Relaxed point defects in Ba2SnO4 (I4/mmm)

Each is one defect in a periodic cell, named by the atoms that it adds and removes. Nearby atoms may have rearranged, and its site needn't be the most stable one. Unless it was free, the lattice is the bulk crystal's, which may come from another functional.

Mn in place of one Sn atom (Ba18MnO36Sn8, charge +1, atomic moments summing to 3.7 μB), relaxed in r2SCAN:
63
Lattice="-6.238 -6.238 -6.6569 -6.238 6.238 -6.6569 6.238 -6.238 -6.6569" pbc="T T T"
O -4.172 -4.177 -15.376
Ba -2.089 -6.239 -15.262
Ba -10.405 -2.07 -15.25
Ba -6.235 -2.094 -15.264
Ba -2.062 -2.063 -15.25
O -0.004 -10.528 -13.315
O -2.071 -8.339 -13.315
O -4.15 -6.241 -13.314
O -6.237 -4.159 -13.314
Sn -4.154 -4.158 -13.314
O -2.069 -4.144 -13.315
O -8.333 -2.076 -13.314
O -4.142 -2.075 -13.314
O -10.52 -0.008 -13.314
Sn -8.33 -0.002 -13.314
O -6.237 -0.003 -13.314
Sn -4.143 -0.004 -13.315
Ba -2.09 -6.238 -11.367
Ba -10.404 -2.069 -11.379
Ba -6.236 -2.094 -11.366
Ba -2.063 -2.063 -11.38
O 0.002 -0.002 -11.393
O -0.003 -8.376 -11.266
O -4.173 -4.174 -11.253
O 0.006 -4.105 -11.266
O -8.368 -0.006 -11.262
O -4.106 0.002 -11.263
O -2.13 -6.247 -8.709
O 2.132 -6.237 -8.71
O -6.241 -2.139 -8.706
O -2.063 -2.069 -8.72
O 2.067 -2.068 -8.722
O -6.232 2.132 -8.706
O -2.064 2.062 -8.722
Ba -4.172 -4.182 -8.594
Ba 4.168 -4.175 -8.595
Ba -0.001 -4.15 -8.607
Ba -4.146 -0.005 -8.605
Ba 0.001 -0.004 -8.597
O 4.284 -6.234 -6.658
O -2.094 -4.169 -6.658
O 2.097 -4.168 -6.659
Sn -6.236 -2.095 -6.658
O -4.166 -2.1 -6.658
Sn -2.081 -2.086 -6.658
O 0.002 -2.086 -6.658
Sn 2.083 -2.084 -6.658
O -6.237 -0.002 -6.658
O -2.085 -0.003 -6.658
Sn -6.237 2.091 -6.657
O -4.165 2.095 -6.658
Sn -2.08 2.078 -6.658
O -6.232 4.285 -6.657
Mn -6.237 6.237 -6.657
Ba -4.172 -4.18 -4.722
Ba 4.168 -4.174 -4.721
Ba 0 -4.149 -4.708
Ba -4.146 -0.005 -4.71
Ba 0.002 -0.003 -4.717
O -2.063 -2.067 -4.596
O 2.067 -2.068 -4.594
O -2.064 2.062 -4.594
O 0.001 -0.004 -1.921

Mn in place of one Sn atom (Ba18MnO36Sn8, charge -1, atomic moments summing to 3.9 μB), relaxed in r2SCAN:
63
Lattice="-6.238 -6.238 -6.6569 -6.238 6.238 -6.6569 6.238 -6.238 -6.6569" pbc="T T T"
O -4.177 -4.185 -15.385
Ba -2.084 -6.24 -15.263
Ba -6.234 -2.091 -15.265
Ba -2.036 -2.037 -15.226
O -2.086 -8.313 -13.315
O -4.169 -6.241 -13.314
O -6.237 -4.18 -13.314
Sn -4.161 -4.165 -13.315
O -2.086 -4.17 -13.315
O -8.302 -2.092 -13.315
O -4.17 -2.092 -13.314
O -10.372 -0.003 -13.314
Sn -8.321 -0.002 -13.315
O -6.237 -0.004 -13.315
Sn -4.153 -0.004 -13.314
O -2.102 -0.003 -13.314
Ba -2.084 -6.239 -11.366
Ba -6.234 -2.09 -11.364
Ba -2.036 -2.037 -11.403
O 0.001 -0.002 -11.357
O 0 -8.302 -11.243
O -4.177 -4.182 -11.244
O 0.002 -4.178 -11.243
O -8.292 -0.004 -11.24
O -4.183 -0.001 -11.239
O -2.053 -6.244 -8.733
O 2.057 -6.24 -8.732
O -6.237 -2.066 -8.729
O -2.058 -2.061 -8.728
O 2.062 -2.064 -8.729
O -6.235 2.059 -8.729
O -2.059 2.056 -8.729
Ba -4.2 -4.207 -8.569
Ba -0.002 -4.154 -8.608
Ba 4.205 -4.208 -8.567
Ba -4.152 -0.005 -8.605
Ba 0.002 -0.004 -8.631
Ba -4.202 4.203 -8.567
O -6.236 -4.151 -6.657
O -2.065 -4.152 -6.658
O 2.066 -4.152 -6.658
Sn -6.236 -2.092 -6.658
O -4.15 -2.074 -6.657
Sn -2.075 -2.079 -6.658
O 0.002 -2.064 -6.657
Sn 2.077 -2.079 -6.657
O -6.237 -0.003 -6.658
O -2.067 -0.003 -6.657
Sn -6.237 2.087 -6.657
O -4.15 2.069 -6.658
Sn -2.074 2.072 -6.658
O -6.238 4.147 -6.657
Mn -6.237 6.236 -6.657
Ba -4.199 -4.206 -4.746
Ba -0.002 -4.154 -4.707
Ba 4.205 -4.207 -4.748
Ba -4.152 -0.004 -4.71
Ba 0.002 -0.002 -4.684
Ba -4.202 4.203 -4.748
O -2.058 -2.059 -4.587
O 2.062 -2.063 -4.586
O -2.06 2.058 -4.587
O 0.001 -0.003 -1.959

Mn in place of one Sn atom (Ba18MnO36Sn8, charge -3, atomic moments summing to 3.9 μB), loosely relaxed in r2SCAN:
63
Lattice="-6.238 -6.238 -6.6569 -6.238 6.238 -6.6569 6.238 -6.238 -6.6569" pbc="T T T"
O -4.16 -4.165 -15.411
Ba -2.078 -6.241 -15.261
Ba -6.237 -2.091 -15.26
Ba -2.006 -2.011 -15.223
O -2.082 -8.303 -13.314
O -4.142 -6.241 -13.315
Sn -4.153 -4.155 -13.314
O -2.082 -4.179 -13.314
O -6.237 -4.148 -13.314
O -8.303 -2.081 -13.314
O -4.17 -2.081 -13.315
O -10.352 -0.003 -13.315
Sn -8.322 -0.003 -13.315
O -6.237 -0.003 -13.314
Sn -4.152 -0.003 -13.314
O -2.122 -0.003 -13.315
Ba -2.079 -6.241 -11.369
Ba -6.237 -2.089 -11.369
Ba -2.006 -2.012 -11.405
O 0.002 -8.291 -11.206
O -4.163 -4.164 -11.217
O 0 -4.191 -11.206
O -8.277 -0.003 -11.218
O -4.197 -0.003 -11.218
O -0.001 -0.002 -11.119
O -2.037 -6.241 -8.755
O 2.04 -6.241 -8.754
O -6.235 -2.053 -8.766
O -2.073 -2.079 -8.754
O 2.078 -2.081 -8.755
O -6.237 2.047 -8.765
O -2.073 2.073 -8.754
Ba -4.228 -4.233 -8.567
Ba 0 -4.153 -8.603
Ba 4.232 -4.233 -8.567
Ba -4.158 -0.002 -8.603
Ba 0.002 -0.003 -8.575
Ba -4.229 4.226 -8.567
O -2.065 -4.162 -6.658
O 2.067 -4.163 -6.658
O -6.237 -4.116 -6.658
Sn -6.237 -2.087 -6.658
O -4.153 -2.065 -6.657
Sn -2.082 -2.089 -6.658
O 0.002 -2.096 -6.658
Sn 2.085 -2.089 -6.658
O -6.237 -0.003 -6.656
O -2.093 -0.003 -6.658
Sn -6.237 2.082 -6.657
O -4.153 2.059 -6.657
Sn -2.083 2.083 -6.657
O -6.237 4.111 -6.657
Ba -4.23 -4.233 -4.748
Ba 0.001 -4.153 -4.712
Ba 4.232 -4.231 -4.748
Ba -4.157 -0.002 -4.712
Ba 0.001 -0.003 -4.74
Ba -4.23 4.227 -4.749
O -2.075 -2.079 -4.561
O 2.075 -2.08 -4.561
O -2.074 2.074 -4.56
O 0.003 -0.003 -2.197
Mn 0.001 -0.003 -0.003

Mn in place of one Sn atom (Ba18MnO36Sn8, charge -2, atomic moments summing to 4.8 μB), relaxed in r2SCAN:
63
Lattice="-6.238 -6.238 -6.6569 -6.238 6.238 -6.6569 6.238 -6.238 -6.6569" pbc="T T T"
O -4.164 -4.169 -15.382
Ba -2.081 -6.242 -15.267
Ba -6.236 -2.086 -15.267
Ba -2.003 -2.009 -15.227
O -2.085 -8.302 -13.314
O -4.145 -6.241 -13.314
Sn -4.154 -4.158 -13.314
O -2.086 -4.181 -13.315
O -6.237 -4.146 -13.314
O -8.301 -2.09 -13.315
O -4.173 -2.09 -13.314
O -10.344 -0.003 -13.315
Sn -8.317 -0.002 -13.315
O -6.237 -0.003 -13.314
Sn -4.156 -0.003 -13.314
O -2.13 -0.003 -13.314
Ba -2.081 -6.241 -11.362
Ba -6.237 -2.085 -11.362
Ba -2.003 -2.009 -11.402
O 0.002 -8.277 -11.231
O -4.165 -4.168 -11.246
O 0 -4.205 -11.231
O -8.275 -0.002 -11.231
O -4.2 -0.003 -11.23
O 0.001 -0.003 -11.123
O -2.035 -6.241 -8.742
O 2.039 -6.241 -8.741
O -2.07 -2.075 -8.726
O 2.074 -2.077 -8.725
O -6.236 -2.04 -8.741
O -6.237 2.032 -8.741
O -2.071 2.07 -8.726
Ba -4.232 -4.235 -8.57
Ba 0.001 -4.159 -8.61
Ba 4.235 -4.235 -8.57
Ba -4.155 -0.003 -8.61
Ba 0.001 -0.003 -8.578
Ba -4.233 4.229 -8.57
O -2.062 -4.154 -6.658
O 2.065 -4.154 -6.657
O -6.236 -4.1 -6.658
Sn -6.236 -2.079 -6.658
O -4.15 -2.063 -6.657
Sn -2.082 -2.086 -6.658
O 0.002 -2.097 -6.657
Sn 2.085 -2.086 -6.657
O -6.237 -0.003 -6.658
O -2.091 -0.003 -6.658
Sn -6.237 2.073 -6.658
O -4.15 2.058 -6.658
Sn -2.082 2.08 -6.658
O -6.237 4.094 -6.658
Mn -6.237 6.235 -6.658
Ba -4.233 -4.235 -4.745
Ba 0.001 -4.159 -4.706
Ba 4.236 -4.235 -4.745
Ba -4.155 -0.002 -4.705
Ba 0.001 -0.002 -4.738
Ba -4.233 4.23 -4.745
O -2.071 -2.074 -4.59
O 2.073 -2.075 -4.59
O -2.072 2.071 -4.59
O 0.002 -0.004 -2.193

Mn in place of one Sn atom (Ba18MnO36Sn8, atomic moments summing to 2.9 μB), loosely relaxed in r2SCAN:
63
Lattice="-6.238 -6.238 -6.6569 -6.238 6.238 -6.6569 6.238 -6.238 -6.6569" pbc="T T T"
O -4.176 -4.179 -15.377
Ba -2.088 -6.242 -15.262
Ba -6.237 -2.091 -15.263
Ba -2.037 -2.04 -15.244
O -2.071 -8.336 -13.314
O -4.153 -6.241 -13.314
O -6.237 -4.161 -13.314
Sn -4.154 -4.158 -13.315
O -2.071 -4.147 -13.315
O -8.331 -2.076 -13.314
O -4.143 -2.076 -13.314
O -10.501 -0.002 -13.314
Sn -8.339 -0.003 -13.314
O -6.237 -0.003 -13.315
Sn -4.134 -0.003 -13.315
O -1.973 -0.003 -13.315
Ba -2.088 -6.24 -11.367
Ba -6.236 -2.091 -11.366
Ba -2.037 -2.04 -11.385
O 0.001 -0.003 -11.375
O 0.001 -8.35 -11.259
O -4.177 -4.178 -11.253
O 0.002 -4.131 -11.259
O -8.347 -0.002 -11.258
O -4.127 -0.001 -11.258
O -2.108 -6.242 -8.714
O 2.111 -6.241 -8.715
O -6.238 -2.114 -8.713
O -2.058 -2.065 -8.719
O 2.063 -2.066 -8.719
O -6.237 2.106 -8.713
O -2.059 2.06 -8.72
Ba -4.197 -4.203 -8.588
Ba 0.001 -4.152 -8.606
Ba 4.201 -4.204 -8.588
Ba -4.148 -0.004 -8.605
Ba 0.002 -0.003 -8.624
Ba -4.199 4.198 -8.587
O -6.236 -4.267 -6.658
O -2.092 -4.168 -6.658
O 2.095 -4.168 -6.658
Sn -6.237 -2.106 -6.658
O -4.165 -2.097 -6.658
Sn -2.081 -2.086 -6.658
O 0.002 -2.083 -6.657
Sn 2.084 -2.086 -6.657
O -6.237 -0.003 -6.658
O -2.082 -0.003 -6.657
Sn -6.237 2.099 -6.657
O -4.165 2.091 -6.658
Sn -2.082 2.08 -6.658
O -6.237 4.259 -6.657
Mn -6.237 6.236 -6.657
Ba -4.198 -4.203 -4.728
Ba 0.002 -4.152 -4.709
Ba 4.201 -4.203 -4.728
Ba -4.148 -0.003 -4.711
Ba 0.002 -0.002 -4.691
Ba -4.198 4.198 -4.728
O -2.06 -2.065 -4.595
O 2.063 -2.066 -4.595
O -2.06 2.06 -4.596
O 0.002 -0.003 -1.94

Mn in place of one Sn atom (Ba18MnO36Sn8, charge +2, atomic moments summing to 2.9 μB), loosely relaxed in r2SCAN:
63
Lattice="-6.238 -6.238 -6.6569 -6.238 6.238 -6.6569 6.238 -6.238 -6.6569" pbc="T T T"
O -4.164 -4.167 -15.378
Ba -2.098 -6.242 -15.258
Ba -6.239 -2.11 -15.263
Ba -2.079 -2.081 -15.259
O -2.067 -8.338 -13.315
O -4.153 -6.241 -13.314
O -6.237 -4.16 -13.314
Sn -4.154 -4.158 -13.314
O -2.067 -4.145 -13.314
O -8.338 -2.069 -13.314
O -4.136 -2.069 -13.315
O -10.563 -0.004 -13.314
Sn -8.309 -0.003 -13.314
O -6.237 -0.003 -13.314
Sn -4.164 -0.002 -13.315
O -1.912 -0.003 -13.315
Ba -2.098 -6.242 -11.37
Ba -6.238 -2.11 -11.366
Ba -2.079 -2.081 -11.37
O 0.001 -0.005 -11.423
O 0.002 -8.392 -11.273
O -4.164 -4.165 -11.251
O 0.002 -4.089 -11.272
O -8.4 -0.002 -11.271
O -4.074 -0.002 -11.272
O -2.162 -6.241 -8.7
O 2.163 -6.241 -8.701
O -6.237 -2.155 -8.701
O -2.072 -2.079 -8.721
O 2.076 -2.078 -8.721
O -6.236 2.149 -8.7
O -2.073 2.073 -8.721
Ba -4.157 -4.163 -8.601
Ba 4.161 -4.163 -8.601
Ba 0.003 -4.133 -8.606
Ba -4.137 -0.001 -8.601
Ba 0.001 -0.003 -8.606
Ba -4.157 4.157 -8.602
O -6.236 -4.313 -6.658
O -2.099 -4.175 -6.657
O 2.103 -4.175 -6.659
Sn -6.237 -2.081 -6.658
O -4.168 -2.099 -6.658
Sn -2.082 -2.085 -6.658
O 0.002 -2.083 -6.658
Sn 2.085 -2.086 -6.658
O -6.237 -0.003 -6.658
O -2.082 -0.003 -6.658
Sn -6.236 2.074 -6.657
O -4.168 2.094 -6.657
Sn -2.082 2.08 -6.658
O -6.238 4.304 -6.657
Mn -6.237 6.236 -6.657
Ba -4.157 -4.162 -4.714
Ba 4.162 -4.163 -4.714
Ba 0.003 -4.133 -4.709
Ba -4.137 -0.001 -4.714
Ba 0.001 -0.002 -4.709
Ba -4.157 4.157 -4.713
O -2.072 -2.077 -4.595
O 2.075 -2.078 -4.595
O -2.073 2.072 -4.594
O 0 -0.005 -1.892
